Relaxed point defects in TbGa3 (Pm-3m)

Each is one defect in a periodic cell, named by the atoms that it adds and removes. Nearby atoms may have rearranged, and its site needn't be the most stable one. Unless it was free, the lattice is the bulk crystal's, which may come from another functional.

One interstitial H atom (Ga6HTb2), relaxed in r2SCAN with the lattice free:
9
Lattice="0.073 4.3064 -4.2782 0.0731 4.3064 4.2781 4.2334 -4.2333 0" pbc="T T T"
Ga 2.198 2.225 -4.058
Ga 2.325 0.2 -2.139
Ga 4.223 2.098 -2.139
Ga 2.198 2.225 -0.221
Tb 0.094 4.329 0.103
Ga 2.08 0.243 2.139
Ga 4.18 2.343 2.139
H 0.809 3.614 2.139
Tb 0.094 4.329 4.174
